Relaxed structures: Fm-3m TiN(100) on Cmc21 K2Se3(010)

13 cells of TiN(100) on 2 of K2Se3(010), with [05-1] along [101]; the film is strained by −0.1% and −0.7% in the plane and +0.4% along its normal. The learned potential PET-MAD placed the film on the substrate, for up to three pairs of terminations. DFT then relaxed up to 6 Å on each side of the interface, with the rest of the substrate held and the rest of the film rigid, and the same atoms of each slab alone.

The interface (40 K, 78 N, 60 Se and 78 Ti atoms), relaxed in r2SCAN+rVV10:
256
Lattice="7.5783 7.6256 0 -7.5783 7.6256 0 0 0 51.2" pbc="T T F"
Se -2.233 3.825 6.554
Se -2.233 11.451 6.554
Se -1.044 1.881 7.195
Se -1.032 5.753 7.219
Se -1.045 9.506 7.195
Se -1.032 13.378 7.219
K 1.597 3.813 7.611
K 1.597 11.439 7.611
K -3.542 7.626 8
K 4.037 7.626 8
K -2.072 3.814 9.801
K -7.55 7.636 9.77
K 0.028 7.636 9.77
K -2.072 11.44 9.801
Se -4.914 5.692 10.331
Se 2.664 5.692 10.331
Se -4.906 9.563 10.34
Se 2.672 9.563 10.34
Se 1.284 3.814 10.886
Se 1.284 11.44 10.886
Se -2.54 7.626 11.768
Se 5.038 7.626 11.768
Se -1.134 1.867 12.299
Se -1.134 5.759 12.299
Se -1.134 9.492 12.299
Se -1.134 13.385 12.299
K -5.898 7.626 12.92
K 1.68 7.626 12.92
K -3.771 3.813 13.087
K -3.771 11.438 13.087
K 0.018 3.813 14.807
K 0.018 11.438 14.807
K -2.109 7.626 14.975
K 5.469 7.626 14.975
Se -4.923 5.759 15.595
Se 2.656 5.759 15.595
Se -4.923 9.492 15.595
Se 2.656 9.492 15.595
Se -6.329 7.626 16.126
Se 1.249 7.626 16.126
Se -2.54 3.813 16.948
Se -2.54 11.438 16.948
Se -1.134 1.946 17.479
Se -1.134 5.679 17.479
Se -1.134 9.572 17.479
Se -1.134 13.305 17.479
K 1.68 3.813 18.1
K 1.68 11.438 18.1
K -3.771 7.626 18.268
K 3.807 7.626 18.268
K -7.56 7.626 19.987
K 0.018 7.626 19.987
K -2.109 3.813 20.155
K -2.109 11.438 20.155
Se -4.923 5.679 20.776
Se 2.656 5.679 20.776
Se -4.923 9.572 20.776
Se 2.656 9.572 20.776
Se 1.249 3.813 21.307
Se 1.249 11.438 21.307
Se -2.54 7.626 22.129
Se 5.038 7.626 22.129
Se -1.134 1.867 22.66
Se -1.134 5.759 22.66
Se -1.134 9.492 22.66
Se -1.134 13.385 22.66
K -5.898 7.626 23.28
K 1.68 7.626 23.28
K -3.771 3.813 23.448
K -3.771 11.438 23.448
K 0.018 3.813 25.168
K 0.018 11.438 25.168
K -2.109 7.626 25.335
K 5.469 7.626 25.335
Se -4.923 5.759 25.956
Se 2.656 5.759 25.956
Se -4.923 9.492 25.956
Se 2.656 9.492 25.956
Se -6.332 7.627 26.539
Se 1.232 7.624 26.457
Se -2.537 3.772 27.32
Se -2.439 11.5 27.448
Se -1.124 5.657 27.761
Se -1.033 9.59 27.854
Se -1.21 1.863 27.999
Se -1.066 13.408 28.054
K -3.647 7.726 28.348
K 1.648 11.434 28.316
K 1.689 3.776 28.494
K 3.732 7.468 28.598
K -2.527 3.767 30.512
K -0.519 7.498 30.457
K -7.091 7.995 30.487
K -1.716 11.44 30.657
Se -4.177 9.437 31.243
Se 2.763 5.212 31.308
Se 2.444 8.568 31.314
Se 0.471 4.512 31.392
Se -3.923 7.013 31.393
Se 1.856 10.926 31.392
N 7.14 7.587 33.922
N -1.044 2.881 33.981
Ti 0.135 4.65 34.013
N -4.526 5.227 34.049
Ti 3.061 5.24 33.999
N -1.614 5.822 33.998
N 1.293 6.424 34.031
Ti -3.364 6.984 34.035
N 4.236 7.005 33.996
Ti 2.464 8.183 34.005
N -2.176 8.751 33.997
N 0.7 9.336 34.044
Ti -3.944 9.911 34.006
N 3.655 9.941 34.042
Ti 1.881 11.111 34.027
N -2.749 11.686 33.956
N 0.126 12.284 33.995
Ti 0.721 1.734 34.144
N 1.893 3.464 34.055
Ti -6.258 6.415 34.136
N -5.131 8.17 34.075
Ti 5.377 8.755 34.144
Ti -1.603 13.454 34.147
Ti -2.783 4.065 34.169
Ti -0.443 7.574 34.166
Ti -1.02 10.505 34.163
N 0.724 1.723 36.119
Ti -1.017 2.91 36.148
Ti 1.903 3.491 36.133
N -2.777 4.064 36.129
N 0.141 4.654 36.108
N 3.055 5.236 36.09
N -6.273 6.415 36.118
Ti 1.325 6.392 36.135
N -3.357 6.994 36.111
Ti 4.186 6.993 36.135
N -0.441 7.581 36.125
Ti 7.141 7.584 36.145
Ti -5.086 8.181 36.148
N 2.468 8.163 36.099
Ti -2.216 8.75 36.146
N 5.383 8.758 36.116
N -3.941 9.933 36.093
N -1.031 10.511 36.123
N 1.887 11.103 36.115
Ti -2.805 11.688 36.13
N -1.613 13.447 36.111
Ti -4.529 5.238 36.156
Ti -1.611 5.824 36.15
Ti 0.75 9.339 36.153
Ti 3.609 9.928 36.151
Ti 0.158 12.264 36.15
Ti 0.718 1.72 38.214
Ti -2.773 4.062 38.221
Ti 0.141 4.651 38.224
Ti 3.056 5.237 38.215
Ti -6.277 6.411 38.217
Ti -3.358 6.997 38.224
Ti -0.446 7.582 38.22
Ti 2.472 8.171 38.222
Ti 5.386 8.752 38.214
Ti -3.937 9.929 38.22
Ti -1.028 10.518 38.215
Ti 1.883 11.101 38.226
Ti -1.61 13.451 38.212
N -1.027 2.891 38.266
N 1.89 3.479 38.263
N -4.526 5.237 38.272
N -1.61 5.822 38.267
N 1.306 6.409 38.264
N 4.218 6.997 38.26
N 7.134 7.584 38.263
N -5.106 8.172 38.269
N -2.194 8.757 38.265
N 0.723 9.342 38.269
N 3.635 9.928 38.268
N -2.776 11.69 38.258
N 0.139 12.276 38.267
N 0.724 1.718 40.34
N -2.774 4.064 40.34
N 0.141 4.651 40.34
N 3.056 5.237 40.34
N -6.271 6.411 40.34
N -3.357 6.997 40.34
N -0.442 7.584 40.34
N 2.473 8.17 40.34
N 5.388 8.757 40.34
N -3.94 9.93 40.34
N -1.025 10.517 40.34
N 1.89 11.103 40.34
N -1.608 13.45 40.34
Ti -1.027 2.892 40.37
Ti 1.888 3.478 40.37
Ti -4.525 5.238 40.37
Ti -1.61 5.825 40.37
Ti 1.305 6.411 40.37
Ti 4.219 6.998 40.37
Ti 7.134 7.584 40.37
Ti -5.108 8.171 40.37
Ti -2.193 8.758 40.37
Ti 0.722 9.344 40.37
Ti 3.636 9.931 40.37
Ti -2.776 11.69 40.37
Ti 0.139 12.277 40.37
Ti 0.722 1.717 42.453
N -1.025 2.891 42.473
N 1.89 3.477 42.473
Ti -2.776 4.063 42.453
Ti 0.139 4.65 42.453
N -4.523 5.237 42.473
Ti 3.054 5.237 42.453
N -1.608 5.824 42.473
Ti -6.273 6.41 42.453
N 1.307 6.41 42.473
Ti -3.359 6.996 42.453
N 4.221 6.997 42.473
Ti -0.444 7.583 42.453
N 7.136 7.583 42.473
N -5.106 8.17 42.473
Ti 2.471 8.169 42.453
N -2.191 8.756 42.473
Ti 5.386 8.756 42.453
N 0.724 9.343 42.473
Ti -3.942 9.929 42.453
N 3.638 9.93 42.473
Ti -1.027 10.516 42.453
Ti 1.888 11.102 42.453
N -2.774 11.689 42.473
N 0.141 12.276 42.473
Ti -1.61 13.449 42.453
Ti -1.024 2.89 44.457
Ti 1.89 3.476 44.457
Ti -4.522 5.236 44.457
Ti -1.607 5.823 44.457
Ti 1.307 6.409 44.457
Ti 4.222 6.996 44.457
Ti 7.137 7.582 44.457
Ti -5.105 8.169 44.457
Ti -2.19 8.756 44.457
Ti 0.724 9.342 44.457
Ti 3.639 9.929 44.457
Ti -2.773 11.688 44.457
Ti 0.141 12.275 44.457
N 0.726 1.719 44.644
N -2.772 4.065 44.644
N 0.143 4.652 44.644
N 3.058 5.238 44.644
N -6.269 6.412 44.644
N -3.355 6.998 44.644
N -0.44 7.585 44.644
N 2.475 8.171 44.644
N 5.389 8.758 44.644
N -3.938 9.931 44.644
N -1.023 10.518 44.644
N 1.892 11.104 44.644
N -1.606 13.451 44.644

The strained slab of Fm-3m TiN(100) alone (78 N and 78 Ti atoms), relaxed in r2SCAN+rVV10:
156
Lattice="7.5783 7.6256 0 -7.5783 7.6256 0 0 0 24" pbc="T T F"
N -1.029 2.895 6.674
N 1.886 3.481 6.674
N -4.526 5.241 6.674
N -1.612 5.827 6.675
N 1.303 6.414 6.675
N 4.218 7.001 6.674
N 7.133 7.587 6.675
N -5.109 8.174 6.675
N -2.195 8.76 6.675
N 0.72 9.347 6.675
N 3.635 9.934 6.674
N -2.777 11.693 6.674
N 0.137 12.28 6.674
Ti 0.72 1.721 6.848
Ti -2.777 4.068 6.848
Ti 0.137 4.654 6.848
Ti 3.052 5.241 6.848
Ti -6.275 6.414 6.848
Ti -3.361 7 6.848
Ti -0.446 7.587 6.848
Ti 2.469 8.174 6.848
Ti 5.384 8.76 6.848
Ti -3.943 9.934 6.848
Ti -1.029 10.52 6.848
Ti 1.886 11.107 6.848
Ti -1.612 13.453 6.848
N 0.72 1.721 8.824
N -2.778 4.068 8.824
N 0.137 4.654 8.824
N 3.052 5.241 8.824
N -6.275 6.414 8.824
N -3.36 7.001 8.824
N -0.446 7.587 8.824
N 2.469 8.174 8.824
N 5.384 8.761 8.824
N -3.944 9.934 8.824
N -1.029 10.52 8.824
N 1.886 11.107 8.824
N -1.612 13.453 8.824
Ti -1.029 2.895 8.857
Ti 1.886 3.481 8.857
Ti -4.526 5.241 8.857
Ti -1.612 5.828 8.857
Ti 1.303 6.414 8.857
Ti 4.218 7.001 8.857
Ti 7.133 7.587 8.857
Ti -5.109 8.174 8.857
Ti -2.195 8.761 8.857
Ti 0.72 9.347 8.857
Ti 3.635 9.934 8.857
Ti -2.777 11.693 8.857
Ti 0.137 12.28 8.857
Ti 0.72 1.722 10.918
Ti -2.777 4.068 10.918
Ti 0.138 4.654 10.918
Ti 3.052 5.241 10.918
Ti -6.275 6.414 10.918
Ti -3.36 7.001 10.918
Ti -0.446 7.588 10.918
Ti 2.469 8.174 10.918
Ti 5.384 8.76 10.918
Ti -3.943 9.934 10.918
Ti -1.028 10.52 10.918
Ti 1.886 11.107 10.918
Ti -1.612 13.453 10.918
N -1.029 2.895 10.976
N 1.886 3.481 10.976
N -4.526 5.241 10.976
N -1.611 5.828 10.976
N 1.303 6.414 10.976
N 4.218 7.001 10.976
N 7.133 7.587 10.976
N -5.109 8.174 10.976
N -2.194 8.761 10.976
N 0.72 9.347 10.976
N 3.635 9.934 10.976
N -2.777 11.693 10.976
N 0.137 12.28 10.976
N 0.721 1.722 13.046
N -2.776 4.068 13.046
N 0.139 4.654 13.046
N 3.053 5.241 13.046
N -6.274 6.414 13.046
N -3.359 7.001 13.046
N -0.444 7.587 13.046
N 2.47 8.174 13.046
N 5.385 8.761 13.046
N -3.942 9.934 13.046
N -1.027 10.52 13.046
N 1.887 11.107 13.046
N -1.61 13.453 13.046
Ti -1.029 2.895 13.077
Ti 1.885 3.482 13.077
Ti -4.527 5.242 13.077
Ti -1.612 5.828 13.077
Ti 1.302 6.415 13.077
Ti 4.217 7.001 13.077
Ti 7.132 7.588 13.077
Ti -5.11 8.175 13.077
Ti -2.195 8.761 13.077
Ti 0.719 9.348 13.077
Ti 3.634 9.934 13.077
Ti -2.778 11.694 13.077
Ti 0.136 12.281 13.077
Ti 0.72 1.721 15.159
N -1.027 2.894 15.179
N 1.887 3.481 15.179
Ti -2.778 4.067 15.159
Ti 0.137 4.654 15.159
N -4.525 5.241 15.179
Ti 3.051 5.24 15.159
N -1.61 5.827 15.179
Ti -6.276 6.413 15.159
N 1.304 6.414 15.179
Ti -3.361 7 15.159
N 4.219 7 15.179
Ti -0.446 7.587 15.159
N 7.134 7.587 15.179
N -5.108 8.174 15.179
Ti 2.468 8.173 15.159
N -2.193 8.76 15.179
Ti 5.383 8.76 15.159
N 0.721 9.347 15.179
Ti -3.944 9.933 15.159
N 3.636 9.933 15.179
Ti -1.029 10.519 15.159
Ti 1.885 11.106 15.159
N -2.776 11.693 15.179
N 0.138 12.28 15.179
Ti -1.612 13.452 15.159
Ti -1.027 2.893 17.164
Ti 1.888 3.48 17.164
Ti -4.525 5.24 17.164
Ti -1.61 5.826 17.164
Ti 1.305 6.413 17.164
Ti 4.22 6.999 17.164
Ti 7.134 7.586 17.164
Ti -5.107 8.173 17.164
Ti -2.193 8.759 17.164
Ti 0.722 9.346 17.164
Ti 3.637 9.932 17.164
Ti -2.776 11.692 17.164
Ti 0.139 12.279 17.164
N 0.723 1.723 17.35
N -2.774 4.069 17.35
N 0.14 4.655 17.35
N 3.055 5.242 17.35
N -6.272 6.415 17.35
N -3.357 7.002 17.35
N -0.443 7.588 17.35
N 2.472 8.175 17.35
N 5.387 8.762 17.35
N -3.94 9.935 17.35
N -1.025 10.521 17.35
N 1.889 11.108 17.35
N -1.608 13.454 17.35

The interface (40 K, 78 N, 60 Se and 78 Ti atoms), relaxed in r2SCAN+rVV10:
256
Lattice="7.5783 7.6256 0 -7.5783 7.6256 0 0 0 50.4" pbc="T T F"
K 0.161 3.813 6.585
K -2.28 7.622 6.638
K 5.299 7.622 6.638
K 0.161 11.438 6.585
Se -4.904 5.745 7.147
Se 2.674 5.745 7.147
Se -4.897 9.516 7.136
Se 2.682 9.516 7.136
Se -6.279 7.636 7.645
Se 1.299 7.636 7.645
Se -2.54 3.814 8.527
Se -2.54 11.44 8.527
Se -1.13 1.935 9.038
Se -1.135 5.692 9.045
Se -1.13 9.561 9.038
Se -1.135 13.318 9.045
K 1.735 3.814 9.727
K 1.735 11.44 9.727
K -3.808 7.63 9.883
K 3.77 7.63 9.883
K -7.56 7.626 11.585
K 0.018 7.626 11.585
K -2.109 3.813 11.752
K -2.109 11.438 11.752
Se -4.923 5.679 12.373
Se 2.656 5.679 12.373
Se -4.923 9.572 12.373
Se 2.656 9.572 12.373
Se 1.249 3.813 12.904
Se 1.249 11.438 12.904
Se -2.54 7.626 13.726
Se 5.038 7.626 13.726
Se -1.134 1.867 14.257
Se -1.134 5.759 14.257
Se -1.134 9.492 14.257
Se -1.134 13.385 14.257
K -5.898 7.626 14.878
K 1.68 7.626 14.878
K -3.771 3.813 15.046
K -3.771 11.438 15.046
K 0.018 3.813 16.765
K 0.018 11.438 16.765
K -2.109 7.626 16.933
K 5.469 7.626 16.933
Se -4.923 5.759 17.553
Se 2.656 5.759 17.553
Se -4.923 9.492 17.553
Se 2.656 9.492 17.553
Se -6.329 7.626 18.085
Se 1.249 7.626 18.085
Se -2.54 3.813 18.907
Se -2.54 11.438 18.907
Se -1.134 1.946 19.438
Se -1.134 5.679 19.438
Se -1.134 9.572 19.438
Se -1.134 13.305 19.438
K 1.68 3.813 20.058
K 1.68 11.438 20.058
K -3.771 7.626 20.226
K 3.807 7.626 20.226
K -7.56 7.626 21.946
K 0.018 7.626 21.946
K -2.109 3.813 22.113
K -2.109 11.438 22.113
Se -4.923 5.679 22.734
Se 2.656 5.679 22.734
Se -4.923 9.572 22.734
Se 2.656 9.572 22.734
Se 1.249 3.813 23.265
Se 1.249 11.438 23.265
Se -2.54 7.626 24.087
Se 5.038 7.626 24.087
Se -1.134 1.867 24.618
Se -1.134 5.759 24.618
Se -1.134 9.492 24.618
Se -1.134 13.385 24.618
K -5.898 7.626 25.239
K 1.68 7.626 25.239
K -3.771 3.813 25.406
K -3.771 11.438 25.406
K -1.962 7.582 27.252
K -0.433 11.61 27.316
K 0.074 3.828 27.443
K 5.593 7.939 27.408
Se 2.183 9.649 27.57
Se 2.862 5.898 27.704
Se -4.617 9.47 27.813
Se -5.233 5.757 27.851
Se 1.266 7.581 28.305
Se -6.151 7.828 28.689
Se -2.569 3.036 29.456
K 2.836 3.94 30.229
K -3.425 6.817 30.249
K 3.511 7.918 30.3
K 1.787 11.267 30.251
Se -0.484 2.596 30.543
Se 6.54 6.764 30.551
Se -1.367 11.983 30.623
Se -0.287 6.109 30.697
Se -0.68 8.523 30.703
N 3.277 5.032 33.125
N -3.135 6.791 33.132
N 2.694 7.972 33.125
N -3.718 9.73 33.142
N 2.109 10.908 33.13
N 0.968 1.509 33.195
Ti -0.793 2.684 33.188
N -2.554 3.867 33.193
N -6.043 6.205 33.153
N 5.586 8.564 33.223
Ti -0.237 14.982 33.21
N 0.391 4.43 33.268
Ti -1.353 5.62 33.251
Ti 1.503 6.198 33.295
Ti 4.46 6.794 33.346
Ti -4.895 7.976 33.341
Ti -1.942 8.568 33.256
Ti 0.919 9.126 33.294
Ti 3.87 9.747 33.336
N -0.799 10.317 33.294
Ti -2.525 11.505 33.263
Ti 0.326 12.072 33.311
N -1.396 13.259 33.344
Ti 2.115 3.27 33.375
Ti -4.29 5.033 33.35
N -0.206 7.379 33.37
Ti 0.919 1.514 35.342
N -0.799 2.689 35.298
N 2.115 3.273 35.329
Ti -2.521 3.859 35.34
N -4.297 5.038 35.31
Ti 3.287 5.035 35.338
N -1.382 5.621 35.308
Ti -6.066 6.219 35.336
N 1.535 6.207 35.311
Ti -3.11 6.798 35.329
N 4.442 6.801 35.322
N -4.88 7.971 35.308
Ti 2.689 7.969 35.33
N -1.968 8.555 35.308
Ti 5.633 8.563 35.34
N 0.949 9.145 35.313
Ti -3.693 9.727 35.341
N 3.863 9.731 35.309
Ti 2.1 10.901 35.332
N -2.552 11.489 35.311
N 0.365 12.075 35.316
N -0.218 15.011 35.292
Ti 0.348 4.446 35.352
Ti -0.225 7.386 35.369
Ti -0.813 10.31 35.355
Ti -1.378 13.254 35.367
Ti -0.8 2.689 37.423
Ti 2.117 3.275 37.413
Ti -4.298 5.038 37.406
Ti -1.387 5.621 37.423
Ti 1.536 6.207 37.419
Ti 4.443 6.802 37.412
Ti -4.88 7.967 37.406
Ti -1.972 8.556 37.421
Ti 0.956 9.145 37.419
Ti 3.863 9.735 37.407
Ti -2.555 11.491 37.423
Ti 0.373 12.078 37.416
Ti -0.213 15.011 37.421
N 0.949 1.518 37.462
N -2.548 3.863 37.461
N 0.365 4.449 37.47
N 3.281 5.038 37.462
N -6.046 6.212 37.46
N -3.132 6.796 37.459
N -0.217 7.383 37.479
N 2.698 7.972 37.459
N 5.613 8.558 37.463
N -3.715 9.729 37.461
N -0.8 10.317 37.473
N 2.116 10.904 37.46
N -1.383 13.25 37.478
N -0.798 2.691 39.538
N 2.116 3.277 39.538
N -4.296 5.037 39.538
N -1.381 5.624 39.538
N 1.533 6.21 39.538
N 4.448 6.797 39.538
N -4.879 7.97 39.538
N -1.964 8.557 39.538
N 0.951 9.143 39.538
N 3.865 9.73 39.538
N -2.547 11.489 39.538
N 0.368 12.076 39.538
N -0.215 15.009 39.538
Ti 0.948 1.518 39.569
Ti -2.549 3.865 39.569
Ti 0.365 4.451 39.569
Ti 3.28 5.038 39.569
Ti -6.047 6.211 39.569
Ti -3.132 6.798 39.569
Ti -0.217 7.384 39.569
Ti 2.697 7.971 39.569
Ti 5.612 8.557 39.569
Ti -3.715 9.73 39.569
Ti -0.8 10.317 39.569
Ti 2.114 10.904 39.569
Ti -1.383 13.25 39.569
N 0.95 1.517 41.671
Ti -0.8 2.69 41.651
Ti 2.115 3.276 41.651
N -2.547 3.864 41.671
N 0.368 4.45 41.671
Ti -4.298 5.036 41.651
N 3.282 5.037 41.671
Ti -1.383 5.623 41.651
N -6.045 6.21 41.671
Ti 1.532 6.21 41.651
N -3.13 6.796 41.671
Ti 4.446 6.796 41.651
N -0.215 7.383 41.671
Ti -4.881 7.969 41.651
N 2.699 7.97 41.671
Ti -1.966 8.556 41.651
N 5.614 8.556 41.671
Ti 0.949 9.142 41.651
N -3.713 9.729 41.671
Ti 3.863 9.729 41.651
N -0.798 10.316 41.671
N 2.116 10.902 41.671
Ti -2.549 11.489 41.651
Ti 0.366 12.075 41.651
N -1.381 13.249 41.671
Ti -0.217 15.008 41.651
Ti 0.951 1.516 43.656
Ti -2.547 3.863 43.656
Ti 0.368 4.449 43.656
Ti 3.283 5.036 43.656
Ti -6.044 6.209 43.656
Ti -3.13 6.796 43.656
Ti -0.215 7.382 43.656
Ti 2.7 7.969 43.656
Ti 5.615 8.555 43.656
Ti -3.712 9.729 43.656
Ti -0.798 10.315 43.656
Ti 2.117 10.902 43.656
Ti -1.381 13.248 43.656
N -0.796 2.692 43.842
N 2.118 3.278 43.842
N -4.294 5.038 43.842
N -1.379 5.625 43.842
N 1.535 6.211 43.842
N 4.45 6.798 43.842
N -4.877 7.971 43.842
N -1.962 8.558 43.842
N 0.952 9.144 43.842
N 3.867 9.731 43.842
N -2.545 11.491 43.842
N 0.369 12.077 43.842
N -0.213 15.01 43.842
